Relaxed surfaces of Sc3TaC4 (Pm-3m)

Miller indices refer to the conventional cell with roughly a = 4.6 Å. A slab's termination, or an adsorbate's site, needn't be the most stable one. Unless it was free, the lattice is the bulk crystal's, which may come from another functional.

A (111) slab (16 C, 12 Sc and 4 Ta atoms), relaxed in r2SCAN with the first 12 atoms held:
32
Lattice="6.4775 0 0 3.2387 5.6096 0 0 0 25.4776" pbc="T T F"
Ta 3.239 1.87 11.417
Sc 6.477 1.87 11.417
Sc 4.858 4.675 11.417
Sc 8.097 4.675 11.417
C 1.619 0.935 12.739
C 4.858 0.935 12.739
C 3.239 3.74 12.739
C 6.477 3.74 12.739
Ta 0 0 14.061
Sc 3.239 0 14.061
Sc 1.619 2.805 14.061
Sc 4.858 2.805 14.061
C 3.239 0.653 7.004
C 3.239 1.929 7.248
C 6.477 4.986 7.394
Sc 3.239 3.679 8.701
Sc 1.69 0.929 8.781
Sc 4.788 0.929 8.781
Ta 6.477 3.829 9.086
C 6.477 0.008 9.734
C 4.869 2.839 9.962
C 8.086 2.839 9.962
C 3.239 0.031 10.146
C 4.845 4.682 15.416
C 8.11 4.682 15.416
C 6.477 1.817 15.632
C 3.239 1.936 15.629
Ta 6.477 3.854 16.424
Sc 3.239 3.763 16.609
Sc 1.726 0.864 16.736
Sc 4.752 0.864 16.736
C 6.477 5.257 17.821

A (111) slab (16 C, 12 Sc and 4 Ta atoms), relaxed in r2SCAN with the first 16 atoms held:
32
Lattice="6.4775 0 0 3.2387 5.6096 0 0 0 24.1554" pbc="T T F"
C 1.619 0.935 10.094
C 4.858 0.935 10.094
C 3.239 3.74 10.094
C 6.477 3.74 10.094
Ta 0 0 11.417
Sc 3.239 0 11.417
Sc 1.619 2.805 11.417
Sc 4.858 2.805 11.417
C 3.239 1.87 12.739
C 6.477 1.87 12.739
C 4.858 4.675 12.739
C 8.097 4.675 12.739
Sc 1.619 0.935 14.061
Sc 4.858 0.935 14.061
Sc 3.239 3.74 14.061
Ta 6.477 3.74 14.061
C 3.239 1.038 7.136
C 2.518 2.286 7.136
C 3.959 2.286 7.136
C 0 0 7.754
Sc 6.477 1.845 8.671
Sc 4.837 4.687 8.671
Sc 8.118 4.687 8.671
Ta 3.239 1.87 9.266
C 3.239 0.016 15.525
C 1.633 2.797 15.525
C 4.845 2.797 15.525
C 0 0 15.731
Ta 3.239 1.87 16.387
Sc 6.477 1.868 16.68
Sc 4.857 4.675 16.68
Sc 8.098 4.675 16.68

A (221) slab (28 C, 21 Sc and 7 Ta atoms), relaxed in r2SCAN with the first 20 atoms held:
56
Lattice="6.4775 0 0 3.2387 9.7162 0 0 0 25.5873" pbc="T T F"
C 1.619 2.699 11.267
C 4.858 2.699 11.267
Ta 3.239 7.557 11.267
Sc 6.477 7.557 11.267
C 0 0 12.03
C 3.239 0 12.03
Sc 1.619 4.858 12.03
Sc 4.858 4.858 12.03
Sc 3.239 2.159 12.794
Ta 6.477 2.159 12.794
C 4.858 7.017 12.794
C 8.097 7.017 12.794
C 3.239 4.318 13.557
C 6.477 4.318 13.557
Sc 4.858 9.176 13.557
Sc 8.097 9.176 13.557
C 1.619 1.619 14.32
C 4.858 1.619 14.32
Sc 3.239 6.477 14.32
Ta 6.477 6.477 14.32
C 3.292 6.472 7.297
C 3.455 5.175 7.386
Sc 4.535 1.875 7.513
C 3.719 3.966 7.927
Sc 3.218 8.682 8.177
Ta 6.495 8.835 8.536
C 6.188 1.159 8.602
C 3.195 1.062 8.977
Sc 4.831 5.93 9.04
Sc 8.202 5.933 8.998
C 8.074 8.106 9.596
C 4.879 8.151 9.578
Sc 6.48 3.135 9.768
Ta 3.263 3.221 10.017
C 6.521 5.3 10.177
Sc 4.868 0.546 10.545
Sc 1.598 0.559 10.538
C 3.239 5.415 10.498
Sc 4.864 3.781 15.021
Sc 1.621 3.753 15.053
C 6.48 8.605 15.102
C 3.255 8.734 15.294
Ta 3.265 1.145 15.588
Sc 6.454 1.147 15.835
C 4.914 5.913 15.866
C 8.081 5.885 15.896
C 3.259 3.138 16.631
Sc 4.826 8.035 16.675
Sc 8.214 8.029 16.662
C 6.302 3.201 16.9
Ta 3.265 5.352 17.038
Sc 6.486 5.248 17.288
C 6.473 9.448 17.616
C 4.249 0.506 17.657
C 3.286 7.055 18.015
Sc 4.694 2.61 18.1
